Relaxed structures from a DFT study of these cases:
- a single Ru adatom on bare RuAl(110)
- a 2-atom Ru cluster on bare RuAl(110)
- a 3-atom Ru cluster on bare RuAl(110)
- a 4-atom Ru cluster on bare RuAl(110)
- a 5-atom Ru cluster on bare RuAl(110)
- a 6-atom Ru cluster on bare RuAl(110)

They can include metastable forms and reference structures, such as a clean host or a free molecule. Learned potentials proposed many of the starting structures, and made any amorphous part.

A slab (Al32Ru33), relaxed in PBEsol with the first 32 atoms held:
65
Lattice="11.9071 0 0 -5.9535 8.4196 0 0 0 24.8" pbc="T T F"
Al 1.488 0 2
Al 4.465 0 2
Al 7.442 0 2
Al 10.419 0 2
Ru 0 2.105 2
Ru 2.977 2.105 2
Ru 5.954 2.105 2
Ru 8.93 2.105 2
Al -1.488 4.21 2
Al 1.488 4.21 2
Al 4.465 4.21 2
Al 7.442 4.21 2
Ru -2.977 6.315 2
Ru 0 6.315 2
Ru 2.977 6.315 2
Ru 5.954 6.315 2
Ru 0 0 4.105
Ru 2.977 0 4.105
Ru 5.954 0 4.105
Ru 8.93 0 4.105
Al -1.488 2.105 4.105
Al 1.488 2.105 4.105
Al 4.465 2.105 4.105
Al 7.442 2.105 4.105
Ru -2.977 4.21 4.105
Ru 0 4.21 4.105
Ru 2.977 4.21 4.105
Ru 5.954 4.21 4.105
Al -4.465 6.315 4.105
Al -1.488 6.315 4.105
Al 1.488 6.315 4.105
Al 4.465 6.315 4.105
Al 1.418 4.21 6.1
Al 4.465 4.21 6.146
Al 7.513 4.21 6.1
Al 1.488 0 6.193
Al 4.465 0.013 6.165
Al 7.442 0 6.193
Ru -0.008 2.09 6.188
Ru 2.977 2.137 6.249
Ru 5.953 2.137 6.25
Ru 8.938 2.09 6.188
Al -1.488 4.21 6.215
Ru -2.969 6.33 6.188
Ru -0.008 6.33 6.188
Ru 2.977 6.282 6.25
Ru 5.953 6.282 6.25
Al 4.465 8.406 6.165
Ru 2.827 4.21 8.233
Ru 6.103 4.21 8.233
Ru 8.981 0.023 8.265
Ru 11.857 0.023 8.265
Al 1.47 2.023 8.322
Al 7.46 2.024 8.322
Al -1.488 2.185 8.316
Ru 0.079 4.21 8.277
Ru 8.851 4.21 8.277
Al -1.488 6.235 8.316
Al -4.446 6.396 8.322
Al 1.47 6.396 8.322
Ru -2.926 8.397 8.265
Ru -0.05 8.397 8.265
Al 4.465 2.071 8.401
Al 4.465 6.348 8.401
Ru 4.465 4.21 9.866

A slab (Al32Ru33, net moment 0.1 μB), relaxed in r2SCAN+rVV10 with the first 32 atoms held:
65
Lattice="11.9071 0 0 -5.9535 8.4196 0 0 0 24.8" pbc="T T F"
Al 1.488 0 2
Al 4.465 0 2
Al 7.442 0 2
Al 10.419 0 2
Ru 0 2.105 2
Ru 2.977 2.105 2
Ru 5.954 2.105 2
Ru 8.93 2.105 2
Al -1.488 4.21 2
Al 1.488 4.21 2
Al 4.465 4.21 2
Al 7.442 4.21 2
Ru -2.977 6.315 2
Ru 0 6.315 2
Ru 2.977 6.315 2
Ru 5.954 6.315 2
Ru 0 0 4.105
Ru 2.977 0 4.105
Ru 5.954 0 4.105
Ru 8.93 0 4.105
Al -1.488 2.105 4.105
Al 1.488 2.105 4.105
Al 4.465 2.105 4.105
Al 7.442 2.105 4.105
Ru -2.977 4.21 4.105
Ru 0 4.21 4.105
Ru 2.977 4.21 4.105
Ru 5.954 4.21 4.105
Al -4.465 6.315 4.105
Al -1.488 6.315 4.105
Al 1.488 6.315 4.105
Al 4.465 6.315 4.105
Al 1.421 4.21 6.108
Al 4.465 4.21 6.148
Al 7.509 4.21 6.108
Al 1.488 0 6.197
Al 4.465 0.009 6.176
Al 7.442 0 6.197
Ru -0.005 2.091 6.19
Ru 2.981 2.131 6.245
Ru 5.95 2.131 6.245
Ru 8.936 2.091 6.19
Al -1.488 4.21 6.22
Ru -2.971 6.329 6.19
Ru -0.005 6.329 6.19
Ru 2.981 6.289 6.245
Ru 5.949 6.289 6.245
Al 4.465 8.411 6.176
Ru 8.973 0.021 8.295
Ru 11.865 0.021 8.295
Al 1.47 2.03 8.299
Al 7.46 2.031 8.299
Al -1.488 2.18 8.293
Ru 0.078 4.21 8.304
Ru 2.845 4.21 8.264
Ru 6.085 4.21 8.264
Ru 8.853 4.21 8.304
Al -1.488 6.239 8.293
Al -4.447 6.389 8.299
Al 1.47 6.389 8.299
Ru -2.934 8.399 8.295
Ru -0.042 8.399 8.295
Al 4.465 2.079 8.38
Al 4.465 6.341 8.38
Ru 4.465 4.211 9.945

A slab (Al32Ru33), relaxed in RPBE with the first 32 atoms held:
65
Lattice="11.9071 0 0 -5.9535 8.4196 0 0 0 24.8" pbc="T T F"
Al 1.488 0 2
Al 4.465 0 2
Al 7.442 0 2
Al 10.419 0 2
Ru 0 2.105 2
Ru 2.977 2.105 2
Ru 5.954 2.105 2
Ru 8.93 2.105 2
Al -1.488 4.21 2
Al 1.488 4.21 2
Al 4.465 4.21 2
Al 7.442 4.21 2
Ru -2.977 6.315 2
Ru 0 6.315 2
Ru 2.977 6.315 2
Ru 5.954 6.315 2
Ru 0 0 4.105
Ru 2.977 0 4.105
Ru 5.954 0 4.105
Ru 8.93 0 4.105
Al -1.488 2.105 4.105
Al 1.488 2.105 4.105
Al 4.465 2.105 4.105
Al 7.442 2.105 4.105
Ru -2.977 4.21 4.105
Ru 0 4.21 4.105
Ru 2.977 4.21 4.105
Ru 5.954 4.21 4.105
Al -4.465 6.315 4.105
Al -1.488 6.315 4.105
Al 1.488 6.315 4.105
Al 4.465 6.315 4.105
Al 1.488 0 6.244
Al 4.465 0.007 6.229
Al 7.442 0 6.244
Ru -0.005 2.093 6.237
Ru 8.936 2.093 6.237
Al 1.435 4.21 6.171
Al 4.465 4.21 6.205
Al 7.496 4.21 6.172
Ru -2.971 6.327 6.237
Ru -0.006 6.327 6.237
Al 4.465 8.413 6.229
Ru 2.985 2.127 6.294
Ru 5.946 2.127 6.294
Al -1.488 4.21 6.267
Ru 2.984 6.293 6.294
Ru 5.946 6.293 6.294
Ru 8.96 0.022 8.382
Ru 11.877 0.022 8.382
Al 1.479 2.056 8.41
Al 7.451 2.056 8.41
Al -1.488 2.164 8.411
Ru 0.05 4.21 8.392
Ru 2.878 4.21 8.371
Ru 6.052 4.21 8.371
Ru 8.88 4.21 8.392
Al -1.488 6.256 8.411
Al -4.456 6.364 8.41
Al 1.479 6.364 8.41
Ru -2.947 8.398 8.382
Ru -0.03 8.398 8.383
Al 4.465 2.071 8.529
Al 4.465 6.35 8.529
Ru 4.465 4.212 10.104

A slab (Al32Ru34), relaxed in PBEsol with the first 32 atoms held:
66
Lattice="11.9071 0 0 -5.9535 8.4196 0 0 0 24.8" pbc="T T F"
Al 1.488 0 2
Al 4.465 0 2
Al 7.442 0 2
Al 10.419 0 2
Ru 0 2.105 2
Ru 2.977 2.105 2
Ru 5.954 2.105 2
Ru 8.93 2.105 2
Al -1.488 4.21 2
Al 1.488 4.21 2
Al 4.465 4.21 2
Al 7.442 4.21 2
Ru -2.977 6.315 2
Ru 0 6.315 2
Ru 2.977 6.315 2
Ru 5.954 6.315 2
Ru 0 0 4.105
Ru 2.977 0 4.105
Ru 5.954 0 4.105
Ru 8.93 0 4.105
Al -1.488 2.105 4.105
Al 1.488 2.105 4.105
Al 4.465 2.105 4.105
Al 7.442 2.105 4.105
Ru -2.977 4.21 4.105
Ru 0 4.21 4.105
Ru 2.977 4.21 4.105
Ru 5.954 4.21 4.105
Al -4.465 6.315 4.105
Al -1.488 6.315 4.105
Al 1.488 6.315 4.105
Al 4.465 6.315 4.105
Al 1.489 0.014 6.203
Ru -0.004 2.105 6.189
Ru 2.98 2.105 6.189
Ru 5.917 2.105 6.161
Ru 8.967 2.106 6.161
Al -1.477 4.228 6.173
Al 1.488 4.197 6.203
Al 4.455 4.228 6.173
Al 7.442 4.218 6.188
Ru -2.994 6.313 6.217
Ru 0.018 6.317 6.217
Ru 2.959 6.316 6.217
Ru 5.971 6.314 6.216
Al -1.5 8.402 6.173
Al 1.489 8.411 6.188
Al 4.476 8.402 6.173
Al 7.442 2.105 8.012
Ru 3.007 0.023 8.27
Ru 11.876 0.023 8.27
Al 1.488 2.105 8.306
Al 4.504 2.104 8.319
Al 10.38 2.106 8.319
Ru -0.03 4.186 8.27
Ru 3.007 4.186 8.27
Al -1.488 6.315 8.316
Al 4.465 6.314 8.316
Ru -2.967 4.238 8.354
Ru 5.944 4.237 8.354
Al 1.489 6.259 8.372
Al -4.466 6.37 8.372
Ru -0.01 8.392 8.354
Ru 2.987 8.392 8.355
Ru 7.442 0.857 10.029
Ru 7.443 3.352 10.03

A slab (Al32Ru34, net moment 0.3 μB), relaxed in r2SCAN+rVV10 with the first 32 atoms held:
66
Lattice="11.9071 0 0 -5.9535 8.4196 0 0 0 24.8" pbc="T T F"
Al 1.488 0 2
Al 4.465 0 2
Al 7.442 0 2
Al 10.419 0 2
Ru 0 2.105 2
Ru 2.977 2.105 2
Ru 5.954 2.105 2
Ru 8.93 2.105 2
Al -1.488 4.21 2
Al 1.488 4.21 2
Al 4.465 4.21 2
Al 7.442 4.21 2
Ru -2.977 6.315 2
Ru 0 6.315 2
Ru 2.977 6.315 2
Ru 5.954 6.315 2
Ru 0 0 4.105
Ru 2.977 0 4.105
Ru 5.954 0 4.105
Ru 8.93 0 4.105
Al -1.488 2.105 4.105
Al 1.488 2.105 4.105
Al 4.465 2.105 4.105
Al 7.442 2.105 4.105
Ru -2.977 4.21 4.105
Ru 0 4.21 4.105
Ru 2.977 4.21 4.105
Ru 5.954 4.21 4.105
Al -4.465 6.315 4.105
Al -1.488 6.315 4.105
Al 1.488 6.315 4.105
Al 4.465 6.315 4.105
Al 1.489 0.014 6.211
Ru -0.004 2.105 6.192
Ru 2.981 2.105 6.192
Ru 5.919 2.105 6.167
Ru 8.965 2.105 6.167
Al -1.474 4.227 6.18
Al 1.488 4.196 6.211
Al 4.451 4.227 6.18
Al 7.442 4.219 6.194
Ru -2.993 6.312 6.216
Ru 0.017 6.318 6.216
Ru 2.96 6.318 6.216
Ru 5.97 6.312 6.216
Al -1.503 8.403 6.18
Al 1.488 8.411 6.194
Al 4.479 8.403 6.18
Al 7.442 2.105 8.011
Ru 3.007 0.019 8.296
Ru 11.877 0.019 8.296
Al 1.489 2.105 8.291
Al 4.494 2.105 8.297
Al 10.39 2.105 8.298
Ru -0.03 4.191 8.296
Ru 3.007 4.191 8.296
Al -1.488 6.315 8.291
Al 1.489 6.266 8.339
Al 4.465 6.315 8.29
Al -4.465 6.364 8.339
Ru -2.974 4.224 8.382
Ru 5.95 4.224 8.382
Ru -0.003 8.406 8.382
Ru 2.98 8.406 8.382
Ru 7.442 0.872 10.086
Ru 7.442 3.339 10.086

A slab (Al32Ru34, net moment 1.6 μB), relaxed in RPBE with the first 32 atoms held:
66
Lattice="11.9071 0 0 -5.9535 8.4196 0 0 0 24.8" pbc="T T F"
Al 1.488 0 2
Al 4.465 0 2
Al 7.442 0 2
Al 10.419 0 2
Ru 0 2.105 2
Ru 2.977 2.105 2
Ru 5.954 2.105 2
Ru 8.93 2.105 2
Al -1.488 4.21 2
Al 1.488 4.21 2
Al 4.465 4.21 2
Al 7.442 4.21 2
Ru -2.977 6.315 2
Ru 0 6.315 2
Ru 2.977 6.315 2
Ru 5.954 6.315 2
Ru 0 0 4.105
Ru 2.977 0 4.105
Ru 5.954 0 4.105
Ru 8.93 0 4.105
Al -1.488 2.105 4.105
Al 1.488 2.105 4.105
Al 4.465 2.105 4.105
Al 7.442 2.105 4.105
Ru -2.977 4.21 4.105
Ru 0 4.21 4.105
Ru 2.977 4.21 4.105
Ru 5.954 4.21 4.105
Al -4.465 6.315 4.105
Al -1.488 6.315 4.105
Al 1.488 6.315 4.105
Al 4.465 6.315 4.105
Ru -0.003 2.105 6.239
Ru 2.98 2.105 6.238
Ru 5.923 2.105 6.218
Ru 8.961 2.105 6.218
Al -1.478 4.226 6.234
Al 4.455 4.226 6.234
Al -1.499 8.404 6.234
Al 4.475 8.404 6.234
Al 1.488 0.012 6.259
Al 1.488 4.198 6.259
Al 7.442 4.215 6.254
Ru -2.993 6.311 6.264
Ru 0.016 6.319 6.264
Ru 2.961 6.319 6.264
Ru 5.97 6.311 6.264
Al 1.488 8.414 6.254
Al 7.442 2.105 8.13
Ru 3.002 0.018 8.388
Ru 11.882 0.018 8.388
Al 1.489 2.105 8.405
Al 4.492 2.105 8.411
Al 10.392 2.105 8.411
Ru -0.025 4.192 8.388
Ru 3.002 4.192 8.388
Al -1.488 6.315 8.403
Al 4.465 6.315 8.403
Ru -2.969 4.227 8.49
Ru 5.945 4.227 8.49
Al 1.488 6.272 8.456
Al -4.465 6.358 8.456
Ru -0.008 8.403 8.489
Ru 2.985 8.403 8.489
Ru 7.442 0.869 10.236
Ru 7.442 3.341 10.235

A slab (Al32Ru35), relaxed in PBEsol with the first 32 atoms held:
67
Lattice="11.9071 0 0 -5.9535 8.4196 0 0 0 24.8" pbc="T T F"
Al 1.488 0 2
Al 4.465 0 2
Al 7.442 0 2
Al 10.419 0 2
Ru 0 2.105 2
Ru 2.977 2.105 2
Ru 5.954 2.105 2
Ru 8.93 2.105 2
Al -1.488 4.21 2
Al 1.488 4.21 2
Al 4.465 4.21 2
Al 7.442 4.21 2
Ru -2.977 6.315 2
Ru 0 6.315 2
Ru 2.977 6.315 2
Ru 5.954 6.315 2
Ru 0 0 4.105
Ru 2.977 0 4.105
Ru 5.954 0 4.105
Ru 8.93 0 4.105
Al -1.488 2.105 4.105
Al 1.488 2.105 4.105
Al 4.465 2.105 4.105
Al 7.442 2.105 4.105
Ru -2.977 4.21 4.105
Ru 0 4.21 4.105
Ru 2.977 4.21 4.105
Ru 5.954 4.21 4.105
Al -4.465 6.315 4.105
Al -1.488 6.315 4.105
Al 1.488 6.315 4.105
Al 4.465 6.315 4.105
Al 1.459 4.219 6.129
Al 4.495 8.411 6.129
Al 7.441 0.005 6.186
Ru 0 2.105 6.176
Ru 2.953 2.118 6.188
Ru 5.954 2.105 6.242
Ru 8.955 2.092 6.188
Al -1.472 4.221 6.203
Al 4.466 4.205 6.186
Al 7.467 4.212 6.159
Ru -2.977 6.315 6.185
Ru 0.015 6.338 6.213
Ru 5.939 6.291 6.213
Al -4.482 8.408 6.202
Al -1.513 8.417 6.158
Ru 2.977 6.315 6.287
Ru 5.927 0.026 8.338
Ru 9.031 0.011 8.313
Ru 11.795 0.007 8.268
Al 1.468 1.988 8.294
Al 4.294 2.013 8.257
Al -1.468 2.222 8.294
Al 7.613 2.197 8.256
Ru 0.112 4.203 8.268
Ru 2.876 4.199 8.313
Ru 5.98 4.183 8.338
Ru -2.969 4.323 8.255
Al -1.408 6.293 8.324
Al 7.361 6.336 8.324
Ru -2.984 8.306 8.255
Al 4.482 6.252 8.413
Al 1.472 6.377 8.414
Ru 5.954 2.105 10.03
Ru 7.566 0.343 10.134
Ru 4.342 3.866 10.134

A slab (Al32Ru35, net moment 1 μB), relaxed in PBEsol with the first 32 atoms held:
67
Lattice="11.9071 0 0 -5.9535 8.4196 0 0 0 24.8" pbc="T T F"
Al 1.488 0 2
Al 4.465 0 2
Al 7.442 0 2
Al 10.419 0 2
Ru 0 2.105 2
Ru 2.977 2.105 2
Ru 5.954 2.105 2
Ru 8.93 2.105 2
Al -1.488 4.21 2
Al 1.488 4.21 2
Al 4.465 4.21 2
Al 7.442 4.21 2
Ru -2.977 6.315 2
Ru 0 6.315 2
Ru 2.977 6.315 2
Ru 5.954 6.315 2
Ru 0 0 4.105
Ru 2.977 0 4.105
Ru 5.954 0 4.105
Ru 8.93 0 4.105
Al -1.488 2.105 4.105
Al 1.488 2.105 4.105
Al 4.465 2.105 4.105
Al 7.442 2.105 4.105
Ru -2.977 4.21 4.105
Ru 0 4.21 4.105
Ru 2.977 4.21 4.105
Ru 5.954 4.21 4.105
Al -4.465 6.315 4.105
Al -1.488 6.315 4.105
Al 1.488 6.315 4.105
Al 4.465 6.315 4.105
Al 4.439 0.018 6.165
Al 7.442 -0.001 6.189
Al 10.445 0.017 6.165
Ru 0.016 2.115 6.217
Ru 2.961 2.116 6.216
Ru 5.97 2.094 6.216
Ru 8.914 2.095 6.217
Al -1.515 4.193 6.165
Al 1.489 4.21 6.189
Al 4.492 4.192 6.165
Al 7.442 4.213 6.193
Ru -2.983 6.315 6.191
Ru -0.045 6.315 6.185
Ru 3.021 6.314 6.185
Ru 5.96 6.314 6.191
Al -4.465 8.416 6.193
Al 1.488 6.315 8.045
Ru 5.918 0.022 8.33
Ru 8.964 0.022 8.328
Al -1.488 2.105 8.323
Al 4.465 2.105 8.32
Ru -2.974 4.226 8.27
Ru -0.034 4.188 8.328
Ru 3.012 4.188 8.33
Ru 5.95 4.228 8.27
Al -4.465 6.314 8.316
Al -1.493 6.314 8.326
Al 4.47 6.316 8.326
Ru -2.973 8.402 8.27
Ru 5.951 8.403 8.27
Al 1.49 2.08 8.367
Al 7.441 2.13 8.367
Ru 1.49 4.954 10.035
Ru 1.488 7.676 10.035
Ru 1.491 6.315 11.855

A slab (Al32Ru35, net moment 0.8 μB), relaxed in r2SCAN+rVV10 with the first 32 atoms held:
67
Lattice="11.9071 0 0 -5.9535 8.4196 0 0 0 24.8" pbc="T T F"
Al 1.488 0 2
Al 4.465 0 2
Al 7.442 0 2
Al 10.419 0 2
Ru 0 2.105 2
Ru 2.977 2.105 2
Ru 5.954 2.105 2
Ru 8.93 2.105 2
Al -1.488 4.21 2
Al 1.488 4.21 2
Al 4.465 4.21 2
Al 7.442 4.21 2
Ru -2.977 6.315 2
Ru 0 6.315 2
Ru 2.977 6.315 2
Ru 5.954 6.315 2
Ru 0 0 4.105
Ru 2.977 0 4.105
Ru 5.954 0 4.105
Ru 8.93 0 4.105
Al -1.488 2.105 4.105
Al 1.488 2.105 4.105
Al 4.465 2.105 4.105
Al 7.442 2.105 4.105
Ru -2.977 4.21 4.105
Ru 0 4.21 4.105
Ru 2.977 4.21 4.105
Ru 5.954 4.21 4.105
Al -4.465 6.315 4.105
Al -1.488 6.315 4.105
Al 1.488 6.315 4.105
Al 4.465 6.315 4.105
Al 1.456 4.216 6.136
Al 4.497 8.414 6.136
Al 7.441 0.005 6.19
Ru 0 2.105 6.181
Ru 2.955 2.116 6.189
Ru 5.954 2.105 6.245
Ru 8.952 2.094 6.189
Al -1.476 4.223 6.207
Al 4.467 4.205 6.19
Al 7.469 4.214 6.163
Ru -2.977 6.315 6.186
Ru 0.015 6.335 6.217
Ru 5.939 6.295 6.217
Al -4.477 8.407 6.207
Al -1.515 8.416 6.163
Ru 2.977 6.315 6.281
Al 4.305 2.034 8.246
Al 7.602 2.176 8.246
Ru 9.033 0.005 8.34
Ru 11.813 0.013 8.296
Al 1.473 2.004 8.278
Al -1.473 2.206 8.278
Ru 0.094 4.197 8.296
Ru 2.874 4.205 8.339
Ru -2.976 4.307 8.288
Al -1.424 6.288 8.294
Al 7.378 6.342 8.293
Ru -2.978 8.322 8.288
Ru 5.928 0.028 8.364
Ru 5.979 4.182 8.363
Al 4.489 6.257 8.381
Al 1.465 6.372 8.382
Ru 5.953 2.106 10.056
Ru 7.553 0.307 10.18
Ru 4.355 3.905 10.179

A slab (Al32Ru35), relaxed in RPBE with the first 32 atoms held:
67
Lattice="11.9071 0 0 -5.9535 8.4196 0 0 0 24.8" pbc="T T F"
Al 1.488 0 2
Al 4.465 0 2
Al 7.442 0 2
Al 10.419 0 2
Ru 0 2.105 2
Ru 2.977 2.105 2
Ru 5.954 2.105 2
Ru 8.93 2.105 2
Al -1.488 4.21 2
Al 1.488 4.21 2
Al 4.465 4.21 2
Al 7.442 4.21 2
Ru -2.977 6.315 2
Ru 0 6.315 2
Ru 2.977 6.315 2
Ru 5.954 6.315 2
Ru 0 0 4.105
Ru 2.977 0 4.105
Ru 5.954 0 4.105
Ru 8.93 0 4.105
Al -1.488 2.105 4.105
Al 1.488 2.105 4.105
Al 4.465 2.105 4.105
Al 7.442 2.105 4.105
Ru -2.977 4.21 4.105
Ru 0 4.21 4.105
Ru 2.977 4.21 4.105
Ru 5.954 4.21 4.105
Al -4.465 6.315 4.105
Al -1.488 6.315 4.105
Al 1.488 6.315 4.105
Al 4.465 6.315 4.105
Ru 0 2.105 6.226
Ru 2.961 2.115 6.242
Ru 8.946 2.095 6.242
Al 1.464 4.217 6.194
Al 7.46 4.214 6.222
Ru -2.977 6.315 6.234
Al -1.506 8.416 6.221
Al 4.489 8.412 6.194
Al 7.44 0.004 6.25
Ru 5.954 2.105 6.288
Al -1.477 4.22 6.254
Al 4.468 4.206 6.25
Ru 0.014 6.334 6.262
Ru 2.977 6.315 6.33
Ru 5.94 6.295 6.262
Al -4.477 8.41 6.254
Ru 9.007 0.007 8.445
Ru 11.823 0.011 8.382
Al 1.474 2.019 8.392
Al 4.326 2.038 8.357
Al -1.474 2.192 8.392
Al 7.581 2.173 8.357
Ru 0.084 4.199 8.382
Ru 2.901 4.203 8.444
Ru -2.968 4.305 8.373
Al -1.42 6.3 8.404
Al 7.373 6.33 8.404
Ru -2.986 8.325 8.373
Ru 5.94 0.019 8.477
Ru 5.968 4.191 8.477
Al 4.479 6.273 8.505
Al 1.474 6.357 8.505
Ru 5.953 2.106 10.223
Ru 7.576 0.331 10.344
Ru 4.332 3.882 10.343

A slab (Al32Ru35, net moment 2.5 μB), relaxed in r2SCAN+rVV10 with the first 32 atoms held:
67
Lattice="11.9071 0 0 -5.9535 8.4196 0 0 0 24.8" pbc="T T F"
Al 1.488 0 2
Al 4.465 0 2
Al 7.442 0 2
Al 10.419 0 2
Ru 0 2.105 2
Ru 2.977 2.105 2
Ru 5.954 2.105 2
Ru 8.93 2.105 2
Al -1.488 4.21 2
Al 1.488 4.21 2
Al 4.465 4.21 2
Al 7.442 4.21 2
Ru -2.977 6.315 2
Ru 0 6.315 2
Ru 2.977 6.315 2
Ru 5.954 6.315 2
Ru 0 0 4.105
Ru 2.977 0 4.105
Ru 5.954 0 4.105
Ru 8.93 0 4.105
Al -1.488 2.105 4.105
Al 1.488 2.105 4.105
Al 4.465 2.105 4.105
Al 7.442 2.105 4.105
Ru -2.977 4.21 4.105
Ru 0 4.21 4.105
Ru 2.977 4.21 4.105
Ru 5.954 4.21 4.105
Al -4.465 6.315 4.105
Al -1.488 6.315 4.105
Al 1.488 6.315 4.105
Al 4.465 6.315 4.105
Al 4.435 0.018 6.167
Al 7.442 -0.001 6.191
Al 10.449 0.018 6.168
Ru 0.017 2.116 6.216
Ru 2.96 2.116 6.216
Ru 5.97 2.094 6.216
Ru 8.914 2.094 6.216
Al -1.519 4.192 6.168
Al 1.488 4.21 6.191
Al 4.496 4.192 6.167
Al 7.442 4.213 6.202
Ru -2.985 6.315 6.194
Ru -0.04 6.315 6.196
Ru 3.017 6.315 6.196
Ru 5.962 6.315 6.194
Al -4.465 8.416 6.202
Al 1.488 6.315 8.055
Ru 5.917 0.023 8.347
Ru 8.966 0.024 8.347
Al -1.488 2.105 8.3
Al 1.489 2.078 8.347
Al 4.465 2.105 8.3
Al 7.441 2.133 8.347
Ru -2.974 4.231 8.3
Ru -0.036 4.186 8.347
Ru 3.013 4.187 8.347
Ru 5.95 4.231 8.3
Al -4.465 6.315 8.3
Al -1.493 6.314 8.306
Al 4.47 6.316 8.306
Ru -2.973 8.398 8.3
Ru 5.951 8.399 8.3
Ru 1.489 4.943 10.046
Ru 1.488 7.687 10.046
Ru 1.489 6.315 11.895

A slab (Al32Ru35, net moment 1.1 μB), relaxed in RPBE with the first 32 atoms held:
67
Lattice="11.9071 0 0 -5.9535 8.4196 0 0 0 24.8" pbc="T T F"
Al 1.488 0 2
Al 4.465 0 2
Al 7.442 0 2
Al 10.419 0 2
Ru 0 2.105 2
Ru 2.977 2.105 2
Ru 5.954 2.105 2
Ru 8.93 2.105 2
Al -1.488 4.21 2
Al 1.488 4.21 2
Al 4.465 4.21 2
Al 7.442 4.21 2
Ru -2.977 6.315 2
Ru 0 6.315 2
Ru 2.977 6.315 2
Ru 5.954 6.315 2
Ru 0 0 4.105
Ru 2.977 0 4.105
Ru 5.954 0 4.105
Ru 8.93 0 4.105
Al -1.488 2.105 4.105
Al 1.488 2.105 4.105
Al 4.465 2.105 4.105
Al 7.442 2.105 4.105
Ru -2.977 4.21 4.105
Ru 0 4.21 4.105
Ru 2.977 4.21 4.105
Ru 5.954 4.21 4.105
Al -4.465 6.315 4.105
Al -1.488 6.315 4.105
Al 1.488 6.315 4.105
Al 4.465 6.315 4.105
Al 4.44 0.017 6.221
Al 10.445 0.017 6.222
Al -1.514 4.193 6.222
Al 1.489 4.214 6.25
Al 4.491 4.193 6.221
Ru -2.984 6.315 6.24
Ru -0.036 6.315 6.245
Ru 3.013 6.315 6.245
Ru 5.96 6.315 6.24
Ru 0.017 2.117 6.264
Ru 2.96 2.117 6.264
Ru 5.97 2.093 6.264
Ru 8.914 2.093 6.264
Al 7.442 4.213 6.251
Al -4.465 8.417 6.251
Al 1.488 8.415 6.25
Al 1.488 6.315 8.175
Al -1.488 2.105 8.414
Al 4.465 2.105 8.413
Ru -2.974 4.226 8.389
Ru 5.951 4.226 8.388
Al -4.465 6.315 8.415
Al -1.496 6.314 8.42
Al 4.473 6.315 8.42
Ru -2.974 8.403 8.388
Ru 5.952 8.403 8.389
Ru 5.918 0.021 8.456
Ru 8.965 0.021 8.456
Al 1.489 2.082 8.464
Al 7.441 2.128 8.464
Ru -0.035 4.189 8.456
Ru 3.012 4.189 8.456
Ru 1.489 4.942 10.218
Ru 1.488 7.688 10.218
Ru 1.49 6.315 12.087

A slab (Al32Ru36, net moment 2.4 μB), relaxed in PBEsol with the first 32 atoms held:
68
Lattice="11.9071 0 0 -5.9535 8.4196 0 0 0 24.8" pbc="T T F"
Al 1.488 0 2
Al 4.465 0 2
Al 7.442 0 2
Al 10.419 0 2
Ru 0 2.105 2
Ru 2.977 2.105 2
Ru 5.954 2.105 2
Ru 8.93 2.105 2
Al -1.488 4.21 2
Al 1.488 4.21 2
Al 4.465 4.21 2
Al 7.442 4.21 2
Ru -2.977 6.315 2
Ru 0 6.315 2
Ru 2.977 6.315 2
Ru 5.954 6.315 2
Ru 0 0 4.105
Ru 2.977 0 4.105
Ru 5.954 0 4.105
Ru 8.93 0 4.105
Al -1.488 2.105 4.105
Al 1.488 2.105 4.105
Al 4.465 2.105 4.105
Al 7.442 2.105 4.105
Ru -2.977 4.21 4.105
Ru 0 4.21 4.105
Ru 2.977 4.21 4.105
Ru 5.954 4.21 4.105
Al -4.465 6.315 4.105
Al -1.488 6.315 4.105
Al 1.488 6.315 4.105
Al 4.465 6.315 4.105
Ru 2.977 2.105 6.133
Ru -0.036 2.105 6.158
Ru 5.99 2.106 6.158
Ru 8.93 2.105 6.208
Al -1.495 4.217 6.209
Al 1.457 4.223 6.173
Al 4.496 4.224 6.173
Al 7.449 4.217 6.211
Ru -2.976 6.33 6.22
Ru 0 6.315 6.222
Ru 2.977 6.3 6.22
Ru 5.954 6.315 6.223
Al -4.496 8.406 6.173
Al -1.457 8.406 6.173
Al 1.495 8.413 6.209
Al 4.458 8.413 6.211
Al 1.458 2.105 8.053
Al 4.495 2.105 8.053
Ru 8.927 0.046 8.288
Ru 8.934 4.164 8.288
Ru 2.977 4.258 8.28
Ru -2.977 8.371 8.28
Al -1.437 2.101 8.351
Al 7.391 2.108 8.351
Ru 0.054 4.225 8.386
Ru 5.897 4.227 8.386
Al -1.491 6.258 8.35
Al 7.447 6.255 8.351
Al 1.491 6.371 8.35
Al 4.46 6.375 8.351
Ru -5.897 8.403 8.386
Ru -0.053 8.404 8.386
Ru 1.74 0.938 10.193
Ru 4.214 0.937 10.193
Ru 1.74 3.273 10.193
Ru 4.213 3.272 10.193
